Relaxed crystal structures

TiS2 (P-3m1), relaxed in PBE:
{"group": "P-3m1", "cell": {"a": 3.417, "c": 6.588}, "sites": [["Ti", "1a", 0, 0, 0], ["S", "2d", "1/3", "2/3", 0.2152]]}

TiS2 (Fd-3m), relaxed in PBE:
{"group": "Fd-3m", "origin": 2, "cell": {"a": 9.829}, "sites": [["Ti", "16d", 0.5, 0.5, 0.5], ["S", "32e", 0.2525, 0.2525, 0.2525]]}

TiS2 (Pnma), relaxed in PBE:
{"group": "Pnma", "cell": {"a": 6.6, "b": 3.62, "c": 8.021}, "sites": [["Ti", "4c", 0.248, 0.25, 0.1094], ["S", "4c", 0.365, 0.25, 0.413], ["S", "4c", 0.0187, 0.75, 0.3508]]}

TiS2 (P21/c), relaxed in PBE:
{"group": "P2_1/c", "cell": {"a": 5.923, "b": 6.001, "c": 6.181, "beta": 99.7}, "sites": [["Ti", "4e", 0.2891, 0.065, 0.21], ["S", "4e", 0.0719, 0.3401, 0.3431], ["S", "4e", 0.4297, 0.7633, 0.4861]]}

TiS2 (C2/m), relaxed in PBE:
{"group": "C2/m", "cell": {"a": 18.03, "b": 3.41, "c": 5.762, "beta": 89.43}, "sites": [["Ti", "2a", 0, 0, 0], ["Ti", "4i", 0.1684, 0.5, 0.4906], ["S", "4i", 0.1087, 0, 0.2719], ["S", "4i", 0.0585, 0.5, 0.7758], ["S", "4i", 0.2792, 0.5, 0.261]]}

TiS2 (Pnnm), relaxed in PBE:
{"group": "Pnnm", "cell": {"a": 5.521, "b": 6.127, "c": 3.405}, "sites": [["Ti", "2a", 0, 0, 0], ["S", "4g", 0.2586, 0.3365, 0]]}

TiS2 (Pbcn), relaxed in PBE:
{"group": "Pbcn", "cell": {"a": 5.48, "b": 7.039, "c": 6.012}, "sites": [["Ti", "4c", 0, 0.1009, 0.25], ["S", "8d", 0.2533, 0.3751, 0.4263]]}

TiS2 (P21/m), relaxed in PBE:
{"group": "P2_1/m", "cell": {"a": 10.185, "b": 3.504, "c": 6.5, "beta": 95.64}, "sites": [["Ti", "2e", 0.0671, 0.25, 0.274], ["Ti", "2e", 0.3778, 0.75, 0.0934], ["S", "2e", 0.124, 0.75, 0.5293], ["S", "2e", 0.124, 0.75, 0.0172], ["S", "2e", 0.3306, 0.25, 0.3217], ["S", "2e", 0.3934, 0.25, 0.8273]]}

TiS2 (P21/m), relaxed in PBE:
{"group": "P2_1/m", "cell": {"a": 4.965, "b": 3.586, "c": 6.306, "beta": 107.08}, "sites": [["Ti", "2e", 0.1285, 0.25, 0.7752], ["S", "2e", 0.2608, 0.75, 0.5656], ["S", "2e", 0.2742, 0.75, 0.0675]]}

TiS2 (Pnma), relaxed in PBE:
{"group": "Pnma", "cell": {"a": 9.591, "b": 3.568, "c": 6.294}, "sites": [["Ti", "4c", 0.3134, 0.25, 0.8706], ["S", "4c", 0.3764, 0.75, 0.6217], ["S", "4c", 0.3903, 0.75, 0.1218]]}
